Relaxed structures from a DFT study of an adlayer of PF3 on Rh(111)

They can include metastable forms and reference structures, such as a clean host or a free molecule. Learned potentials proposed many of the starting structures, and made any amorphous part.

A slab (F3PRh64), relaxed in rev-vdW-DF2 with the first 32 atoms held:
68
Lattice="10.7803 0 0 -5.3901 9.336 0 0 0 22.5" pbc="T T F"
Rh 0 1.556 6
Rh 2.695 1.556 6
Rh 5.39 1.556 6
Rh 8.085 1.556 6
Rh -1.347 3.89 6
Rh 1.347 3.89 6
Rh 4.043 3.89 6
Rh 6.738 3.89 6
Rh -2.695 6.224 6
Rh 0 6.224 6
Rh 2.695 6.224 6
Rh 5.39 6.224 6
Rh -4.043 8.558 6
Rh -1.348 8.558 6
Rh 1.348 8.558 6
Rh 4.043 8.558 6
Rh 1.347 0.778 8.2
Rh 4.043 0.778 8.2
Rh 6.738 0.778 8.2
Rh 9.433 0.778 8.2
Rh 0 3.112 8.2
Rh 2.695 3.112 8.2
Rh 5.39 3.112 8.2
Rh 8.085 3.112 8.2
Rh -1.347 5.446 8.2
Rh 1.347 5.446 8.2
Rh 4.043 5.446 8.2
Rh 6.738 5.446 8.2
Rh -2.695 7.78 8.2
Rh 0 7.78 8.2
Rh 2.695 7.78 8.2
Rh 5.39 7.78 8.2
Rh 8.08 0.003 10.364
Rh 1.342 2.337 10.364
Rh 4.036 2.337 10.364
Rh 6.734 2.344 10.366
Rh 9.425 2.344 10.367
Rh -2.7 4.682 10.381
Rh -0.011 4.674 10.364
Rh 2.689 4.671 10.364
Rh 5.389 4.673 10.365
Rh -4.04 7.001 10.38
Rh -1.362 7 10.38
Rh 1.335 7.004 10.367
Rh 4.044 7.003 10.366
Rh -2.7 9.334 10.365
Rh -0.01 9.334 10.366
Rh 5.39 9.334 10.366
Rh -0.008 1.561 12.529
Rh 2.687 1.565 12.53
Rh 5.382 1.561 12.529
Rh 8.077 1.558 12.53
Rh -1.343 3.877 12.53
Rh 1.342 3.893 12.53
Rh 4.03 3.893 12.53
Rh 6.718 3.88 12.528
Rh 0.013 6.227 12.53
Rh 2.687 6.228 12.529
Rh 5.359 6.228 12.532
Rh -4.061 8.583 12.531
Rh -1.349 8.58 12.528
Rh 1.342 8.564 12.53
Rh 4.03 8.565 12.53
Rh -2.703 6.228 12.707
P -2.717 6.237 14.844
F -2.764 4.869 15.628
F -1.513 6.888 15.628
F -3.886 6.962 15.617

A slab (F3PRh64), relaxed in rev-vdW-DF2 with the first 32 atoms held:
68
Lattice="10.7803 0 0 -5.3901 9.336 0 0 0 22.5" pbc="T T F"
Rh 0 1.556 6
Rh 2.695 1.556 6
Rh 5.39 1.556 6
Rh 8.085 1.556 6
Rh -1.347 3.89 6
Rh 1.347 3.89 6
Rh 4.043 3.89 6
Rh 6.738 3.89 6
Rh -2.695 6.224 6
Rh 0 6.224 6
Rh 2.695 6.224 6
Rh 5.39 6.224 6
Rh -4.043 8.558 6
Rh -1.348 8.558 6
Rh 1.348 8.558 6
Rh 4.043 8.558 6
Rh 1.347 0.778 8.2
Rh 4.043 0.778 8.2
Rh 6.738 0.778 8.2
Rh 9.433 0.778 8.2
Rh 0 3.112 8.2
Rh 2.695 3.112 8.2
Rh 5.39 3.112 8.2
Rh 8.085 3.112 8.2
Rh -1.347 5.446 8.2
Rh 1.347 5.446 8.2
Rh 4.043 5.446 8.2
Rh 6.738 5.446 8.2
Rh -2.695 7.78 8.2
Rh 0 7.78 8.2
Rh 2.695 7.78 8.2
Rh 5.39 7.78 8.2
Rh 8.08 0.003 10.364
Rh 1.341 2.338 10.364
Rh 4.036 2.338 10.364
Rh 6.734 2.344 10.367
Rh 9.424 2.344 10.367
Rh -2.7 4.682 10.381
Rh -0.011 4.674 10.364
Rh 2.689 4.672 10.364
Rh 5.389 4.673 10.365
Rh -4.04 7 10.38
Rh -1.363 7 10.381
Rh 1.335 7.004 10.367
Rh 4.045 7.004 10.366
Rh -2.7 9.334 10.365
Rh -0.01 9.334 10.367
Rh 5.39 9.334 10.366
Rh -0.009 1.563 12.529
Rh 2.686 1.565 12.53
Rh 5.381 1.56 12.53
Rh 8.076 1.558 12.53
Rh -1.345 3.878 12.532
Rh 1.341 3.894 12.53
Rh 4.03 3.893 12.53
Rh 6.718 3.88 12.528
Rh 0.014 6.228 12.529
Rh 2.689 6.229 12.529
Rh 5.36 6.229 12.534
Rh -4.062 8.584 12.53
Rh -1.349 8.58 12.53
Rh 1.342 8.565 12.53
Rh 4.03 8.566 12.531
Rh -2.702 6.229 12.709
P -2.7 6.234 14.846
F 7.481 5.002 15.629
F -1.331 6.333 15.626
F -3.467 7.371 15.626

A slab (F3PRh64), relaxed in rev-vdW-DF2 with the first 32 atoms held:
68
Lattice="10.7803 0 0 -5.3901 9.336 0 0 0 22.5" pbc="T T F"
Rh 0 1.556 6
Rh 2.695 1.556 6
Rh 5.39 1.556 6
Rh 8.085 1.556 6
Rh -1.347 3.89 6
Rh 1.347 3.89 6
Rh 4.043 3.89 6
Rh 6.738 3.89 6
Rh -2.695 6.224 6
Rh 0 6.224 6
Rh 2.695 6.224 6
Rh 5.39 6.224 6
Rh -4.043 8.558 6
Rh -1.348 8.558 6
Rh 1.348 8.558 6
Rh 4.043 8.558 6
Rh 1.347 0.778 8.2
Rh 4.043 0.778 8.2
Rh 6.738 0.778 8.2
Rh 9.433 0.778 8.2
Rh 0 3.112 8.2
Rh 2.695 3.112 8.2
Rh 5.39 3.112 8.2
Rh 8.085 3.112 8.2
Rh -1.347 5.446 8.2
Rh 1.347 5.446 8.2
Rh 4.043 5.446 8.2
Rh 6.738 5.446 8.2
Rh -2.695 7.78 8.2
Rh 0 7.78 8.2
Rh 2.695 7.78 8.2
Rh 5.39 7.78 8.2
Rh 2.692 0.005 10.364
Rh 5.391 0.008 10.366
Rh 8.076 0.008 10.363
Rh 10.772 0.005 10.364
Rh 1.342 2.338 10.368
Rh 4.045 2.339 10.363
Rh 6.731 2.338 10.384
Rh 9.421 2.338 10.363
Rh -0.01 4.668 10.366
Rh 2.695 4.668 10.366
Rh 5.387 4.664 10.363
Rh 8.079 4.663 10.366
Rh -1.354 7.006 10.366
Rh 1.342 7.011 10.366
Rh 4.037 7.005 10.368
Rh 6.732 7.003 10.364
Rh -0.009 1.559 12.53
Rh 2.688 1.557 12.53
Rh -1.333 3.907 12.525
Rh 1.337 3.894 12.53
Rh 4.009 3.91 12.524
Rh -2.706 6.232 12.531
Rh -0.008 6.229 12.528
Rh 2.686 6.231 12.53
Rh 5.386 6.23 12.53
Rh 1.34 8.537 12.525
Rh -4.052 8.564 12.526
Rh -1.36 8.563 12.531
Rh 4.035 8.564 12.531
Rh 5.364 1.554 12.598
Rh 8.094 1.55 12.6
Rh 6.727 3.914 12.598
P 6.74 2.332 14.446
F 6.728 0.972 15.306
F 5.565 3.02 15.303
F 7.92 3.007 15.306

A slab (F3PRh64), relaxed in rev-vdW-DF2 with the first 32 atoms held:
68
Lattice="10.7803 0 0 -5.3901 9.336 0 0 0 22.5" pbc="T T F"
Rh 0 1.556 6
Rh 2.695 1.556 6
Rh 5.39 1.556 6
Rh 8.085 1.556 6
Rh -1.347 3.89 6
Rh 1.347 3.89 6
Rh 4.043 3.89 6
Rh 6.738 3.89 6
Rh -2.695 6.224 6
Rh 0 6.224 6
Rh 2.695 6.224 6
Rh 5.39 6.224 6
Rh -4.043 8.558 6
Rh -1.348 8.558 6
Rh 1.348 8.558 6
Rh 4.043 8.558 6
Rh 1.347 0.778 8.2
Rh 4.043 0.778 8.2
Rh 6.738 0.778 8.2
Rh 9.433 0.778 8.2
Rh 0 3.112 8.2
Rh 2.695 3.112 8.2
Rh 5.39 3.112 8.2
Rh 8.085 3.112 8.2
Rh -1.347 5.446 8.2
Rh 1.347 5.446 8.2
Rh 4.043 5.446 8.2
Rh 6.738 5.446 8.2
Rh -2.695 7.78 8.2
Rh 0 7.78 8.2
Rh 2.695 7.78 8.2
Rh 5.39 7.78 8.2
Rh -0.001 0.006 10.367
Rh 2.69 0.005 10.361
Rh 5.381 0.006 10.366
Rh 8.079 0.004 10.361
Rh -1.347 2.338 10.366
Rh 1.349 2.341 10.376
Rh 4.032 2.34 10.372
Rh 6.728 2.339 10.366
Rh -0.004 4.67 10.359
Rh 2.69 4.663 10.376
Rh 5.383 4.67 10.361
Rh 8.08 4.672 10.368
Rh -1.354 7.005 10.368
Rh 1.344 7 10.366
Rh 4.037 7 10.367
Rh 6.734 7.004 10.368
Rh -0.031 1.55 12.534
Rh 5.403 1.548 12.534
Rh 8.077 1.56 12.528
Rh -1.355 3.894 12.528
Rh 6.728 3.894 12.528
Rh -2.701 6.227 12.534
Rh -0.007 6.229 12.528
Rh 5.383 6.229 12.529
Rh 2.685 6.255 12.534
Rh -4.05 8.562 12.529
Rh -1.356 8.565 12.528
Rh 1.34 8.563 12.528
Rh 4.036 8.562 12.528
Rh 2.689 1.55 12.596
Rh 1.327 3.902 12.605
Rh 4.045 3.898 12.596
P 2.682 3.12 14.462
F 1.505 2.439 15.318
F 3.861 2.44 15.316
F 2.683 4.481 15.318

A slab (F3PRh64), relaxed in rev-vdW-DF2 with the first 32 atoms held:
68
Lattice="10.7803 0 0 -5.3901 9.336 0 0 0 22.5" pbc="T T F"
Rh 0 1.556 6
Rh 2.695 1.556 6
Rh 5.39 1.556 6
Rh 8.085 1.556 6
Rh -1.347 3.89 6
Rh 1.347 3.89 6
Rh 4.043 3.89 6
Rh 6.738 3.89 6
Rh -2.695 6.224 6
Rh 0 6.224 6
Rh 2.695 6.224 6
Rh 5.39 6.224 6
Rh -4.043 8.558 6
Rh -1.348 8.558 6
Rh 1.348 8.558 6
Rh 4.043 8.558 6
Rh 1.347 0.778 8.2
Rh 4.043 0.778 8.2
Rh 6.738 0.778 8.2
Rh 9.433 0.778 8.2
Rh 0 3.112 8.2
Rh 2.695 3.112 8.2
Rh 5.39 3.112 8.2
Rh 8.085 3.112 8.2
Rh -1.347 5.446 8.2
Rh 1.347 5.446 8.2
Rh 4.043 5.446 8.2
Rh 6.738 5.446 8.2
Rh -2.695 7.78 8.2
Rh 0 7.78 8.2
Rh 2.695 7.78 8.2
Rh 5.39 7.78 8.2
Rh 10.775 0.003 10.364
Rh -1.35 2.344 10.366
Rh 1.34 2.344 10.367
Rh 4.037 2.337 10.364
Rh 6.731 2.338 10.364
Rh -2.696 4.673 10.365
Rh -0.006 4.682 10.38
Rh 2.684 4.674 10.364
Rh 5.384 4.672 10.364
Rh -4.041 7.003 10.366
Rh -1.345 7.001 10.38
Rh 1.333 6.999 10.38
Rh 4.03 7.005 10.367
Rh -2.696 9.333 10.366
Rh -0.005 9.334 10.365
Rh 2.685 9.334 10.367
Rh -0.008 1.558 12.53
Rh 2.688 1.56 12.529
Rh 5.382 1.565 12.53
Rh 8.078 1.562 12.53
Rh -1.367 3.88 12.53
Rh 1.351 3.876 12.529
Rh 4.036 3.893 12.53
Rh 6.726 3.893 12.53
Rh -2.727 6.228 12.53
Rh 2.707 6.227 12.532
Rh 5.38 6.229 12.529
Rh -4.055 8.565 12.53
Rh -1.366 8.582 12.533
Rh 1.347 8.581 12.527
Rh 4.037 8.565 12.53
Rh -0.008 6.229 12.708
P -0.016 6.233 14.845
F 0.523 4.974 15.628
F -1.378 6.397 15.623
F 0.805 7.333 15.624

A slab (F6P2Rh64), relaxed in rev-vdW-DF2 with the first 32 atoms held:
72
Lattice="10.7803 0 0 -5.3901 9.336 0 0 0 22.5" pbc="T T F"
Rh 0 1.556 6
Rh 2.695 1.556 6
Rh 5.39 1.556 6
Rh 8.085 1.556 6
Rh -1.347 3.89 6
Rh 1.347 3.89 6
Rh 4.043 3.89 6
Rh 6.738 3.89 6
Rh -2.695 6.224 6
Rh 0 6.224 6
Rh 2.695 6.224 6
Rh 5.39 6.224 6
Rh -4.043 8.558 6
Rh -1.348 8.558 6
Rh 1.348 8.558 6
Rh 4.043 8.558 6
Rh 1.347 0.778 8.2
Rh 4.043 0.778 8.2
Rh 6.738 0.778 8.2
Rh 9.433 0.778 8.2
Rh 0 3.112 8.2
Rh 2.695 3.112 8.2
Rh 5.39 3.112 8.2
Rh 8.085 3.112 8.2
Rh -1.347 5.446 8.2
Rh 1.347 5.446 8.2
Rh 4.043 5.446 8.2
Rh 6.738 5.446 8.2
Rh -2.695 7.78 8.2
Rh 0 7.78 8.2
Rh 2.695 7.78 8.2
Rh 5.39 7.78 8.2
Rh -1.351 2.344 10.364
Rh 1.339 2.344 10.364
Rh 4.039 2.344 10.364
Rh 6.729 2.344 10.364
Rh -0.004 4.683 10.379
Rh 2.689 4.676 10.361
Rh 5.386 4.683 10.379
Rh 8.08 4.676 10.361
Rh -1.352 6.998 10.381
Rh 1.341 6.997 10.38
Rh 4.038 6.998 10.381
Rh 6.731 6.997 10.38
Rh -2.699 9.328 10.365
Rh -0.004 9.334 10.362
Rh 2.691 9.328 10.365
Rh 5.386 9.334 10.362
Rh -0.009 1.562 12.527
Rh 2.685 1.561 12.526
Rh 5.381 1.562 12.527
Rh 8.075 1.561 12.526
Rh -1.364 3.879 12.526
Rh 1.347 3.877 12.53
Rh 4.026 3.879 12.525
Rh 6.737 3.877 12.53
Rh -2.702 6.226 12.53
Rh 2.688 6.226 12.53
Rh -4.048 8.581 12.528
Rh -1.365 8.584 12.528
Rh 1.342 8.581 12.528
Rh 4.026 8.584 12.528
Rh -0.006 6.229 12.706
Rh 5.384 6.229 12.706
P -0.012 6.236 14.844
P 5.377 6.236 14.844
F -0.663 5.03 15.623
F 4.725 5.03 15.623
F 1.36 6.276 15.623
F 6.748 6.276 15.624
F -0.731 7.404 15.621
F 4.657 7.404 15.621

A slab (F6P2Rh64), relaxed in rev-vdW-DF2 with the first 32 atoms held:
72
Lattice="10.7803 0 0 -5.3901 9.336 0 0 0 22.5" pbc="T T F"
Rh 0 1.556 6
Rh 2.695 1.556 6
Rh 5.39 1.556 6
Rh 8.085 1.556 6
Rh -1.347 3.89 6
Rh 1.347 3.89 6
Rh 4.043 3.89 6
Rh 6.738 3.89 6
Rh -2.695 6.224 6
Rh 0 6.224 6
Rh 2.695 6.224 6
Rh 5.39 6.224 6
Rh -4.043 8.558 6
Rh -1.348 8.558 6
Rh 1.348 8.558 6
Rh 4.043 8.558 6
Rh 1.347 0.778 8.2
Rh 4.043 0.778 8.2
Rh 6.738 0.778 8.2
Rh 9.433 0.778 8.2
Rh 0 3.112 8.2
Rh 2.695 3.112 8.2
Rh 5.39 3.112 8.2
Rh 8.085 3.112 8.2
Rh -1.347 5.446 8.2
Rh 1.347 5.446 8.2
Rh 4.043 5.446 8.2
Rh 6.738 5.446 8.2
Rh -2.695 7.78 8.2
Rh 0 7.78 8.2
Rh 2.695 7.78 8.2
Rh 5.39 7.78 8.2
Rh 0 0.005 10.362
Rh 2.695 0.008 10.38
Rh 5.381 0.001 10.361
Rh -1.343 2.342 10.365
Rh 1.349 2.34 10.381
Rh 4.028 2.331 10.379
Rh 6.725 2.337 10.364
Rh -2.695 4.673 10.362
Rh 0 4.676 10.38
Rh 2.686 4.669 10.361
Rh 5.38 4.666 10.364
Rh -4.038 7.01 10.365
Rh -1.346 7.008 10.381
Rh 1.333 6.999 10.379
Rh 4.03 7.005 10.364
Rh 2.685 9.334 10.364
Rh -0.031 1.558 12.528
Rh 5.402 1.563 12.53
Rh 8.076 1.562 12.526
Rh -1.37 3.883 12.528
Rh 1.342 3.895 12.53
Rh 4.044 3.91 12.526
Rh 6.728 3.895 12.527
Rh -2.727 6.226 12.528
Rh 2.707 6.231 12.53
Rh 5.381 6.23 12.526
Rh -4.065 8.551 12.528
Rh -1.353 8.563 12.53
Rh 1.349 8.578 12.526
Rh 4.033 8.563 12.527
Rh 2.687 1.559 12.706
Rh -0.008 6.227 12.705
P 2.681 1.563 14.843
P -0.021 6.228 14.843
F 3.353 0.366 15.624
F 1.31 1.579 15.623
F 3.381 2.743 15.621
F 0.58 4.995 15.624
F -1.392 6.321 15.618
F 0.741 7.366 15.625

A slab (F6P2Rh64), relaxed in rev-vdW-DF2 with the first 32 atoms held:
72
Lattice="10.7803 0 0 -5.3901 9.336 0 0 0 22.5" pbc="T T F"
Rh 0 1.556 6
Rh 2.695 1.556 6
Rh 5.39 1.556 6
Rh 8.085 1.556 6
Rh -1.347 3.89 6
Rh 1.347 3.89 6
Rh 4.043 3.89 6
Rh 6.738 3.89 6
Rh -2.695 6.224 6
Rh 0 6.224 6
Rh 2.695 6.224 6
Rh 5.39 6.224 6
Rh -4.043 8.558 6
Rh -1.348 8.558 6
Rh 1.348 8.558 6
Rh 4.043 8.558 6
Rh 1.347 0.778 8.2
Rh 4.043 0.778 8.2
Rh 6.738 0.778 8.2
Rh 9.433 0.778 8.2
Rh 0 3.112 8.2
Rh 2.695 3.112 8.2
Rh 5.39 3.112 8.2
Rh 8.085 3.112 8.2
Rh -1.347 5.446 8.2
Rh 1.347 5.446 8.2
Rh 4.043 5.446 8.2
Rh 6.738 5.446 8.2
Rh -2.695 7.78 8.2
Rh 0 7.78 8.2
Rh 2.695 7.78 8.2
Rh 5.39 7.78 8.2
Rh -1.345 2.338 10.366
Rh 1.341 2.338 10.366
Rh 4.032 2.332 10.363
Rh 6.732 2.337 10.361
Rh -2.699 4.679 10.364
Rh -0.006 4.682 10.377
Rh 2.685 4.674 10.361
Rh 5.386 4.678 10.364
Rh -4.038 7.014 10.38
Rh -1.349 7.003 10.378
Rh 1.333 6.999 10.378
Rh 4.035 7.006 10.365
Rh -5.387 9.333 10.378
Rh -2.704 9.327 10.379
Rh -0.011 9.333 10.365
Rh 2.692 9.333 10.366
Rh -0.021 1.579 12.528
Rh 2.696 1.575 12.525
Rh 5.384 1.566 12.527
Rh 8.073 1.565 12.528
Rh -1.367 3.883 12.525
Rh 1.351 3.881 12.527
Rh 4.036 3.892 12.527
Rh 6.726 3.89 12.527
Rh -2.715 6.211 12.528
Rh 2.703 6.225 12.53
Rh 5.37 6.214 12.524
Rh -1.344 8.581 12.529
Rh 1.347 8.579 12.523
Rh 4.014 8.564 12.531
Rh -0.006 6.227 12.71
Rh -4.056 8.566 12.704
P -0.008 6.213 14.847
P -4.071 8.589 14.842
F 0.383 0.265 15.609
F 0.781 5.087 15.62
F -1.375 6.081 15.626
F 6.302 7.286 15.631
F 0.566 7.453 15.635
F -2.737 8.905 15.624

A slab (F12P4Rh64), relaxed in rev-vdW-DF2 with the first 32 atoms held:
80
Lattice="10.7803 0 0 -5.3901 9.336 0 0 0 22.5" pbc="T T F"
Rh 0 1.556 6
Rh 2.695 1.556 6
Rh 5.39 1.556 6
Rh 8.085 1.556 6
Rh -1.347 3.89 6
Rh 1.347 3.89 6
Rh 4.043 3.89 6
Rh 6.738 3.89 6
Rh -2.695 6.224 6
Rh 0 6.224 6
Rh 2.695 6.224 6
Rh 5.39 6.224 6
Rh -4.043 8.558 6
Rh -1.348 8.558 6
Rh 1.348 8.558 6
Rh 4.043 8.558 6
Rh 1.347 0.778 8.2
Rh 4.043 0.778 8.2
Rh 6.738 0.778 8.2
Rh 9.433 0.778 8.2
Rh 0 3.112 8.2
Rh 2.695 3.112 8.2
Rh 5.39 3.112 8.2
Rh 8.085 3.112 8.2
Rh -1.347 5.446 8.2
Rh 1.347 5.446 8.2
Rh 4.043 5.446 8.2
Rh 6.738 5.446 8.2
Rh -2.695 7.78 8.2
Rh 0 7.78 8.2
Rh 2.695 7.78 8.2
Rh 5.39 7.78 8.2
Rh 2.688 0.003 10.38
Rh 5.384 0.002 10.379
Rh 8.078 0.003 10.38
Rh 10.774 0.002 10.379
Rh 1.344 2.339 10.379
Rh 4.039 2.336 10.358
Rh 6.734 2.339 10.379
Rh 9.429 2.336 10.358
Rh -0.007 4.671 10.38
Rh 2.689 4.67 10.379
Rh 5.383 4.671 10.38
Rh 8.079 4.67 10.379
Rh -1.351 7.007 10.379
Rh 1.344 7.004 10.358
Rh 4.039 7.007 10.379
Rh 6.734 7.004 10.358
Rh -0.015 1.562 12.523
Rh 2.687 1.564 12.526
Rh 5.375 1.563 12.523
Rh 8.077 1.564 12.526
Rh -1.356 3.893 12.526
Rh 4.035 3.893 12.526
Rh -2.71 6.231 12.523
Rh -0.008 6.232 12.526
Rh 2.68 6.231 12.523
Rh 5.382 6.232 12.526
Rh -4.051 8.56 12.526
Rh 1.34 8.56 12.526
Rh 1.34 3.894 12.704
Rh 6.73 3.894 12.704
Rh -1.355 8.562 12.704
Rh 4.035 8.562 12.704
P 1.331 3.899 14.841
P 6.72 3.9 14.841
P -1.365 8.568 14.841
P 4.025 8.568 14.841
F 3.323 0.413 15.616
F 8.732 0.424 15.616
F 0.633 2.717 15.618
F 6.037 2.709 15.618
F 2.7 3.89 15.623
F 8.09 3.908 15.623
F 0.651 5.094 15.616
F 6.026 5.086 15.616
F -2.038 7.372 15.618
F 3.331 7.383 15.618
F 0.005 8.586 15.623
F 5.395 8.562 15.623

A slab (F12P4Rh64), relaxed in rev-vdW-DF2 with the first 32 atoms held:
80
Lattice="10.7803 0 0 -5.3901 9.336 0 0 0 22.5" pbc="T T F"
Rh 0 1.556 6
Rh 2.695 1.556 6
Rh 5.39 1.556 6
Rh 8.085 1.556 6
Rh -1.347 3.89 6
Rh 1.347 3.89 6
Rh 4.043 3.89 6
Rh 6.738 3.89 6
Rh -2.695 6.224 6
Rh 0 6.224 6
Rh 2.695 6.224 6
Rh 5.39 6.224 6
Rh -4.043 8.558 6
Rh -1.348 8.558 6
Rh 1.348 8.558 6
Rh 4.043 8.558 6
Rh 1.347 0.778 8.2
Rh 4.043 0.778 8.2
Rh 6.738 0.778 8.2
Rh 9.433 0.778 8.2
Rh 0 3.112 8.2
Rh 2.695 3.112 8.2
Rh 5.39 3.112 8.2
Rh 8.085 3.112 8.2
Rh -1.347 5.446 8.2
Rh 1.347 5.446 8.2
Rh 4.043 5.446 8.2
Rh 6.738 5.446 8.2
Rh -2.695 7.78 8.2
Rh 0 7.78 8.2
Rh 2.695 7.78 8.2
Rh 5.39 7.78 8.2
Rh 2.688 0.003 10.38
Rh 5.384 0.002 10.379
Rh 8.079 0.003 10.38
Rh 10.774 0.002 10.379
Rh 1.344 2.339 10.379
Rh 4.039 2.336 10.358
Rh 6.734 2.339 10.379
Rh 9.429 2.336 10.358
Rh -0.007 4.671 10.38
Rh 2.689 4.67 10.379
Rh 5.383 4.671 10.38
Rh 8.079 4.67 10.379
Rh -1.351 7.007 10.379
Rh 1.344 7.004 10.358
Rh 4.039 7.007 10.379
Rh 6.734 7.004 10.358
Rh -0.015 1.563 12.523
Rh 2.687 1.564 12.526
Rh 5.375 1.563 12.523
Rh 8.077 1.564 12.526
Rh -1.356 3.893 12.526
Rh 4.035 3.893 12.526
Rh -2.71 6.231 12.523
Rh -0.008 6.232 12.526
Rh 2.68 6.231 12.523
Rh 5.382 6.232 12.526
Rh -4.051 8.561 12.526
Rh 1.339 8.561 12.526
Rh 1.34 3.894 12.704
Rh 6.73 3.894 12.704
Rh -1.355 8.562 12.704
Rh 4.035 8.562 12.704
P 1.332 3.899 14.841
P 6.721 3.898 14.841
P -1.363 8.568 14.841
P 4.026 8.568 14.841
F 3.331 0.416 15.617
F 8.718 0.415 15.616
F 0.649 2.709 15.618
F 6.039 2.707 15.618
F 2.703 3.905 15.622
F 8.092 3.906 15.622
F 0.64 5.086 15.617
F 6.027 5.084 15.617
F -2.042 7.375 15.618
F 3.348 7.374 15.618
F 0.008 8.579 15.622
F 5.396 8.581 15.622

A slab (F12P4Rh64), relaxed in rev-vdW-DF2 with the first 32 atoms held:
80
Lattice="10.7803 0 0 -5.3901 9.336 0 0 0 22.5" pbc="T T F"
Rh 0 1.556 6
Rh 2.695 1.556 6
Rh 5.39 1.556 6
Rh 8.085 1.556 6
Rh -1.347 3.89 6
Rh 1.347 3.89 6
Rh 4.043 3.89 6
Rh 6.738 3.89 6
Rh -2.695 6.224 6
Rh 0 6.224 6
Rh 2.695 6.224 6
Rh 5.39 6.224 6
Rh -4.043 8.558 6
Rh -1.348 8.558 6
Rh 1.348 8.558 6
Rh 4.043 8.558 6
Rh 1.347 0.778 8.2
Rh 4.043 0.778 8.2
Rh 6.738 0.778 8.2
Rh 9.433 0.778 8.2
Rh 0 3.112 8.2
Rh 2.695 3.112 8.2
Rh 5.39 3.112 8.2
Rh 8.085 3.112 8.2
Rh -1.347 5.446 8.2
Rh 1.347 5.446 8.2
Rh 4.043 5.446 8.2
Rh 6.738 5.446 8.2
Rh -2.695 7.78 8.2
Rh 0 7.78 8.2
Rh 2.695 7.78 8.2
Rh 5.39 7.78 8.2
Rh 2.69 0.005 10.379
Rh 5.386 0.002 10.358
Rh 8.08 0.005 10.379
Rh 10.776 0.002 10.358
Rh 1.342 2.338 10.38
Rh 4.037 2.335 10.379
Rh 6.732 2.338 10.38
Rh 9.427 2.335 10.379
Rh -0.005 4.673 10.379
Rh 2.691 4.67 10.358
Rh 5.385 4.673 10.379
Rh 8.081 4.67 10.358
Rh -1.354 7.006 10.38
Rh 1.342 7.003 10.379
Rh 4.037 7.006 10.38
Rh 6.732 7.003 10.379
Rh -0.011 1.559 12.526
Rh 5.379 1.559 12.526
Rh -1.361 3.899 12.523
Rh 1.341 3.896 12.526
Rh 4.029 3.899 12.523
Rh 6.731 3.896 12.526
Rh -2.706 6.227 12.526
Rh 2.684 6.227 12.526
Rh -4.056 8.567 12.523
Rh -1.354 8.564 12.526
Rh 1.334 8.567 12.523
Rh 4.036 8.564 12.526
Rh 2.688 1.56 12.704
Rh 8.078 1.56 12.704
Rh -0.007 6.228 12.704
Rh 5.383 6.228 12.704
P 2.677 1.566 14.841
P 8.068 1.565 14.841
P -0.017 6.234 14.841
P 5.372 6.233 14.841
F 3.347 0.37 15.623
F 8.748 0.376 15.623
F 1.303 1.584 15.616
F 6.694 1.57 15.616
F 3.376 2.747 15.619
F 8.756 2.753 15.619
F 0.65 5.037 15.623
F 6.04 5.037 15.623
F -1.392 6.253 15.616
F 3.998 6.253 15.616
F 0.683 7.414 15.619
F 6.072 7.414 15.619

A slab (F12P4Rh64), relaxed in rev-vdW-DF2 with the first 32 atoms held:
80
Lattice="10.7803 0 0 -5.3901 9.336 0 0 0 22.5" pbc="T T F"
Rh 0 1.556 6
Rh 2.695 1.556 6
Rh 5.39 1.556 6
Rh 8.085 1.556 6
Rh -1.347 3.89 6
Rh 1.347 3.89 6
Rh 4.043 3.89 6
Rh 6.738 3.89 6
Rh -2.695 6.224 6
Rh 0 6.224 6
Rh 2.695 6.224 6
Rh 5.39 6.224 6
Rh -4.043 8.558 6
Rh -1.348 8.558 6
Rh 1.348 8.558 6
Rh 4.043 8.558 6
Rh 1.347 0.778 8.2
Rh 4.043 0.778 8.2
Rh 6.738 0.778 8.2
Rh 9.433 0.778 8.2
Rh 0 3.112 8.2
Rh 2.695 3.112 8.2
Rh 5.39 3.112 8.2
Rh 8.085 3.112 8.2
Rh -1.347 5.446 8.2
Rh 1.347 5.446 8.2
Rh 4.043 5.446 8.2
Rh 6.738 5.446 8.2
Rh -2.695 7.78 8.2
Rh 0 7.78 8.2
Rh 2.695 7.78 8.2
Rh 5.39 7.78 8.2
Rh 2.692 0.005 10.379
Rh 5.386 0.003 10.358
Rh 8.082 0.005 10.379
Rh 10.776 0.003 10.358
Rh 1.341 2.337 10.38
Rh 4.036 2.336 10.379
Rh 6.731 2.337 10.38
Rh 9.426 2.336 10.379
Rh -0.003 4.673 10.379
Rh 2.691 4.671 10.358
Rh 5.387 4.673 10.379
Rh 8.081 4.671 10.358
Rh -1.354 7.005 10.38
Rh 1.341 7.004 10.379
Rh 4.036 7.005 10.38
Rh 6.731 7.004 10.379
Rh -0.008 1.559 12.526
Rh 5.382 1.559 12.526
Rh -1.362 3.897 12.523
Rh 1.339 3.898 12.526
Rh 4.028 3.897 12.523
Rh 6.73 3.898 12.526
Rh -2.704 6.227 12.526
Rh 2.687 6.227 12.526
Rh -4.058 8.565 12.523
Rh -1.356 8.566 12.526
Rh 1.333 8.565 12.523
Rh 4.034 8.566 12.526
Rh 2.688 1.561 12.704
Rh 8.078 1.561 12.704
Rh -0.008 6.229 12.703
Rh 5.382 6.229 12.704
P 2.677 1.567 14.841
P 8.069 1.567 14.841
P -0.017 6.235 14.841
P 5.372 6.235 14.841
F 2.021 0.362 15.618
F 7.363 0.39 15.619
F 9.44 1.547 15.622
F 4.047 1.606 15.623
F 1.957 2.738 15.615
F 7.4 2.767 15.616
F -0.673 5.029 15.618
F 4.709 5.033 15.618
F 1.352 6.273 15.623
F 6.741 6.267 15.623
F -0.738 7.405 15.615
F 4.657 7.409 15.615
